Relaxed structures: amorphous Co87Zr7B6

A learned potential made each cell by melting and quenching, and DFT then relaxed it at 0 K.

A cell of the glass, with its volume free (B6Co86Zr7), relaxed in r2SCAN:
99
Lattice="10.3973 0 0 0 10.3973 0 0 0 10.3973" pbc="T T T"
Co 4.32 6.967 0.031
Co 0.206 9.45 0.041
Co 1.547 0.998 0.079
Co 8.652 4.618 0.262
Co 2.548 8.88 0.53
Co 6.644 8.29 0.575
Zr 9.63 2.095 0.723
B 4.967 1.226 0.862
Co 0.463 5.27 0.944
Co 4.819 9.512 1.131
Co 2.426 6.666 1.444
Co 1.84 3.343 1.521
Co 0.27 7.616 1.471
Co 3.793 4.827 1.758
Co 8.534 8.572 1.844
Co 2.974 1.09 1.896
Co 5.08 2.901 1.929
Co 6.444 4.952 1.869
Zr 7.09 0.62 1.967
Co 8.678 6.136 2.01
Co 7.645 3.078 2.142
Co 5.149 6.886 2.18
Zr 0.498 10.086 2.501
Co 9.704 3.997 2.619
Zr 3.362 8.721 3.09
Co 6.228 8.858 3.143
Co 4.763 0.79 3.288
Co 1.347 4.79 3.34
Co 0.846 2.288 3.386
Co 1.293 7.171 3.445
Co 3.253 3.081 3.582
Co 7.193 6.722 3.666
Co 9.463 7.671 3.816
B 9.691 5.64 3.882
Co 3.28 5.884 3.867
Co 6.19 2.635 4.04
Co 5.292 4.818 3.981
Co 8.49 9.796 3.973
Co 7.821 4.496 4.106
Co 8.639 2.102 4.157
Co 2.471 0.53 4.322
Co 5.099 7.21 4.601
Co 6.637 0.499 4.834
Co 10.274 0.566 4.822
Co 1.221 8.932 4.939
Co 10.156 3.999 5.141
Co 4.763 9.588 5.053
Co 7.101 8.434 5.394
Co 2.247 4.389 5.515
Co 0.667 6.32 5.468
B 6.183 3.945 5.633
Co 1.54 2.185 5.653
Co 8.722 6.257 5.715
Co 2.921 7.386 5.671
Zr 4.263 2.037 5.925
Co 9.541 8.564 5.977
Co 6.487 5.975 6.076
Co 8.349 0.04 6.377
Co 4.152 5.492 6.386
Co 9.47 2.057 6.525
Co 8.077 4.019 6.451
Co 3.106 9.7 6.59
Co 6.861 2.115 6.661
Co 0.854 0.113 6.769
Co 5.051 7.969 6.789
B 9.864 4.995 7.011
Co 5.86 10.312 7.128
Co 1.258 8.115 7.165
Co 0.779 3.418 7.396
Co 1.739 5.669 7.497
Co 5.756 4.129 7.633
Co 9.809 6.932 7.735
B 4.077 0.247 8.029
Co 3.163 3.66 8.023
Co 2.378 1.469 8.093
Zr 7.388 8.329 8.168
Co 7.968 5.469 8.328
Co 3.194 7.343 8.252
Co 9.818 9.273 8.282
Co 4.949 1.998 8.429
B 3.879 5.437 8.439
Co 5.612 6.381 8.4
Co 7.97 0.983 8.458
Co 9.021 3.249 8.559
Co 10.37 1.155 8.671
Co 1.978 9.616 8.788
Co 4.701 8.877 9.021
Co 10.361 5.141 9.09
Co 1.152 3.205 9.644
Co 1.101 7.298 9.568
Co 6.172 0.159 9.719
Co 2.446 5.224 9.914
Co 3.718 0.444 9.962
Zr 6.723 2.93 10.03
Co 4.853 4.615 10.038
Co 9.032 7.242 10.117
Co 6.817 6.112 10.349
Co 8.419 9.983 10.266
Co 3.479 2.737 10.351

A cell of the glass, with its volume free (B6Co88Zr7), relaxed in r2SCAN:
101
Lattice="10.459 0 0 0 10.459 0 0 0 10.459" pbc="T T T"
Co 1.781 0.193 0.073
Co 6.279 1.44 0.117
Co 3.89 4.868 0.152
Co 0.984 4.281 0.271
Co 6.379 7.937 0.409
Co 6.531 4.065 0.649
B 5.564 5.99 0.693
Co 0.607 8.399 0.795
Co 5.21 9.87 0.814
Co 3.125 8.899 0.923
Co 9.97 0.054 1.013
Co 3.72 1.223 1.241
Co 7.72 10.06 1.185
Co 1.121 1.9 1.409
B 5.192 2.824 1.482
Co 2.965 3.338 1.538
Zr 8.625 2.229 1.638
Co 8.755 7.612 1.718
Co 8.792 4.952 1.772
Co 0.361 6.213 1.791
Co 2.558 5.69 1.943
Co 4.475 7.187 2.083
Co 6.816 6.135 2.316
Co 6.077 1.123 2.418
Co 4.851 4.796 2.423
Co 1.418 10.094 2.368
Co 0.666 3.839 2.554
Co 2.298 7.874 2.896
Zr 6.292 8.807 3.025
Co 3.83 10.259 3.064
B 7.649 0.291 3.206
Co 6.737 3.465 3.17
Co 9.323 9.693 3.202
Co 4.451 2.462 3.343
B 9.493 5.88 3.433
Co 0.094 7.787 3.506
Co 10.412 1.414 3.553
Co 2.28 1.6 3.557
Co 2.873 4.122 3.71
Co 9.235 3.771 3.902
Co 1.097 5.705 4.035
Co 8.253 7.397 4.038
Co 3.537 6.196 4.269
Co 8.036 1.72 4.405
Co 7.547 5.247 4.46
Co 3.957 8.488 4.461
Co 5.753 6.734 4.571
Co 1.345 9.661 4.611
Co 5.136 4.353 4.804
Co 1.077 3.384 4.895
Co 7.668 9.699 5.144
Zr 5.622 0.989 5.199
Co 1.813 7.488 5.43
Co 9.735 0.145 5.48
Co 3.271 2.667 5.461
B 5.66 8.758 5.469
Co 9.771 8.273 5.631
Co 9.754 2.462 5.797
Co 1.46 1.158 5.913
Co 7.476 3.443 6.004
Zr 9.825 5.427 6.007
Co 2.429 5.026 6.113
Co 7.461 7.544 6.211
Co 6.623 5.455 6.72
Zr 3.415 9.754 6.664
Co 7.771 1.235 6.881
Zr 4.431 6.944 7.034
Co 0.757 9.29 7.103
Co 6.247 9.484 7.17
Zr 4.735 3.795 7.298
Co 1.371 3.079 7.384
Co 3.563 1.67 7.481
Co 10.062 1.047 7.612
Co 1.528 6.941 7.638
Co 8.594 9.53 7.596
Co 9.229 3.191 7.898
Co 9.503 7.375 7.901
Co 5.807 1.166 8.181
Co 1.708 0.731 8.336
Co 8.262 5.402 8.292
Co 0.375 4.951 8.479
Co 6.974 7.526 8.506
Co 2.796 5.071 8.588
Co 7.01 3.224 8.718
Co 4.864 8.92 8.992
Co 5.706 5.425 9.099
Co 2.365 8.751 9.067
B 0.476 7.852 9.217
Co 10.372 9.857 9.265
Co 8.388 1.215 9.41
Co 6.941 9.843 9.416
Co 3.882 0.463 9.483
Co 2.417 2.71 9.62
Co 0.102 2.103 9.737
Co 4.727 2.865 9.786
Co 4.096 7.106 10.022
Co 8.741 8.432 10.005
Co 8.948 3.967 10.083
Co 9.857 6.261 10.148
Co 1.83 6.57 10.23
Co 7.611 6.078 10.431

A cell of the glass, with its volume free (B6Co86Zr7), relaxed in r2SCAN:
99
Lattice="10.3926 0 0 0 10.3926 0 0 0 10.3926" pbc="T T T"
Co 8.19 2.874 0.152
B 1.91 3.582 0.23
Co 1.705 5.594 0.179
Co 0.246 2.334 0.381
B 3.589 0.323 0.561
Co 9.718 8.737 0.803
Co 4.692 2.06 0.896
Co 9.487 4.678 0.875
Co 4.066 6.237 0.945
Co 1.549 10.353 0.95
Co 8.962 0.734 1.01
Co 3.414 8.541 1.083
Co 8.07 6.653 1.323
Co 7.483 9.236 1.349
Zr 6.278 4.385 1.362
Co 5.916 7.483 1.364
Co 2.467 2.063 1.661
Co 5.377 10.193 1.687
Co 0.101 6.602 1.777
Co 3.261 4.21 1.94
Co 0.95 4.114 2.092
Co 7.032 1.612 2.232
Co 8.862 3.071 2.475
Co 2.315 6.558 2.453
Co 1.112 8.632 2.463
Zr 0.266 1.244 2.968
Co 8.892 5.316 3.147
Co 4.362 7.726 3.104
Zr 3.301 10.361 3.146
Co 8.859 7.91 3.194
Co 4.612 2.649 3.263
Co 4.675 5.309 3.384
Co 6.756 6.445 3.436
Co 8.357 10.155 3.376
Co 6.386 8.885 3.512
Co 6.62 3.616 3.899
Co 5.871 0.782 4.033
Co 2.348 2.738 4.072
Co 0.223 3.958 4.202
Co 0.328 6.814 4.159
Co 2.232 5.201 4.289
Co 8.151 1.891 4.408
Co 0.249 9.412 4.438
Co 2.401 7.899 4.579
B 9.229 0.32 5.2
Co 8.443 6.453 5.173
Co 4.633 9.107 5.187
Co 3.992 3.986 5.341
Co 4.314 6.692 5.263
Co 3.986 1.28 5.401
Co 0.307 1.812 5.434
Co 6.16 5.28 5.42
Co 6.563 7.731 5.55
Co 2.152 10.084 5.481
Co 7.098 10.271 5.741
Zr 8.738 4.033 5.826
Co 8.887 8.639 5.785
B 2.199 1.818 6.049
Co 1.554 3.755 6.249
Co 0.365 5.686 6.17
Co 0.774 7.987 6.323
Zr 6.021 2.513 6.388
Co 2.666 5.993 6.634
Co 8.693 1.599 6.724
Co 0.116 10.301 6.926
Co 3.074 8.384 7.119
Co 4.863 10.145 7.187
Co 5.156 7.247 7.4
Co 3.511 2.699 7.523
Co 4.586 4.903 7.549
Co 6.955 5.472 7.544
Co 9.04 6.508 7.537
B 8.559 10.101 7.493
Co 2.59 0.45 7.584
Co 7.179 8.62 7.582
Co 0.868 2.036 7.828
Co 6.82 0.7 8.108
B 1.346 8.976 8.115
Co 7.838 3.237 8.188
Co 1.151 6.775 8.318
Co 2.306 4.521 8.422
Co 9.712 8.515 8.371
Zr 10.229 4.216 8.755
Co 4.585 1.208 9.032
Co 9.132 1.433 8.966
Co 5.812 3.308 9.143
Co 3.395 6.835 9.108
Co 0.446 0.024 9.417
Co 2.869 9.557 9.392
Co 5.621 5.983 9.53
Co 7.582 7.463 9.591
Zr 5.377 9.009 9.633
Co 8.201 9.767 9.581
Co 2.388 1.802 9.68
Co 7.836 5.105 9.657
Co 9.789 6.634 9.915
Co 3.865 4.182 10.012
Co 6.681 1.136 10.365
Co 1.391 7.993 10.366

A cell of the glass, with its volume free (B6Co88Zr7), relaxed in r2SCAN:
101
Lattice="10.4732 0 0 0 10.4732 0 0 0 10.4732" pbc="T T T"
Co 1.46 9.939 0.075
Co 9.565 0.026 0.245
Co 3.092 7.581 0.358
Co 9.551 3.348 0.546
Co 5.827 5.964 0.482
Co 5.281 8.497 0.502
Co 7.294 9.827 0.656
Co 3.508 5.411 0.753
Co 8.375 5.396 0.895
Co 0.732 1.885 1.117
B 10.434 8.875 1.095
Zr 5.395 1.176 1.296
Co 2.874 3.146 1.458
Zr 1.028 5.311 1.497
Co 7.302 7.514 1.47
Co 9.714 7.155 1.814
Co 2.724 0.776 1.943
Co 7.55 3.33 1.902
Co 5.209 4.047 1.928
Co 3.65 9.192 2.089
Co 8.703 1.266 2.228
Co 1.56 8.176 2.176
Co 0.48 10.407 2.335
Co 8.742 9.36 2.351
Co 4.914 6.722 2.539
B 2.917 6.829 2.692
Co 7.003 5.573 2.848
Co 10.004 3.122 2.865
Co 5.968 8.892 2.856
Co 3.284 4.905 3.117
Co 9.335 5.405 3.327
Co 6.113 2.313 3.464
Co 3.753 2.518 3.478
Co 8.155 7.557 3.847
Co 10.362 8.281 3.772
Co 1.366 1.7 3.869
Co 1.357 3.991 3.949
Co 1.233 6.384 3.905
Co 4.517 0.248 4.043
Co 2.118 9.998 4.043
Co 8.004 3.521 4.112
Co 3.812 8.287 4.186
Zr 7.29 0.066 4.4
Co 10.004 10.385 4.417
Zr 5.413 4.634 4.809
Co 6.047 7.381 4.832
Co 9.529 2.023 4.913
B 4.981 1.965 5.109
Co 3.319 6.237 5.058
Co 10.022 4.492 5.333
Co 7.783 5.502 5.298
B 5.295 9.237 5.309
Co 3.098 3.701 5.465
Co 9.839 6.79 5.585
Co 2.975 1.441 5.823
Co 6.9 2.455 5.841
B 7.845 7.474 5.958
Zr 1.457 8.292 5.98
Co 0.917 2.787 6.121
Co 9.244 9.082 6.233
Co 3.51 9.774 6.245
Co 0.765 0.446 6.321
Co 1.565 5.321 6.331
Co 5.593 0.512 6.537
Co 4.404 7.628 6.601
Co 8.506 0.759 6.726
Co 8.818 3.156 6.81
Co 4.813 2.857 6.937
Co 6.732 8.952 6.855
Co 4.036 5.121 7.213
Co 6.385 6.532 7.183
B 2.774 6.667 7.349
Co 8.865 5.49 7.359
Co 6.641 4.277 7.582
Co 2.488 3.09 7.813
Co 0.504 6.856 7.901
Co 0.3 4.264 7.967
Co 8.664 7.663 7.969
Co 2.221 0.082 8.123
Co 6.878 2.033 8.272
Co 4.636 9.18 8.309
Co 4.223 1.205 8.417
Co 0.11 9.27 8.468
Co 2.479 8.273 8.619
Zr 10.352 1.587 8.716
Co 8.271 10.003 8.699
Co 8.617 3.762 8.999
Co 2.21 5.637 9.034
Co 4.532 6.718 8.999
Co 6.678 8.121 9.216
Co 6.108 0.093 9.281
Co 7.429 5.92 9.269
Zr 4.421 3.755 9.498
Co 9.946 5.726 9.703
Co 2.596 1.654 10.037
Co 1.419 3.672 10.015
Co 0.802 7.589 10.214
Co 8.928 8.13 10.24
Co 6.749 3.794 10.304
Co 3.733 10.089 10.258
Co 7.856 1.646 10.375
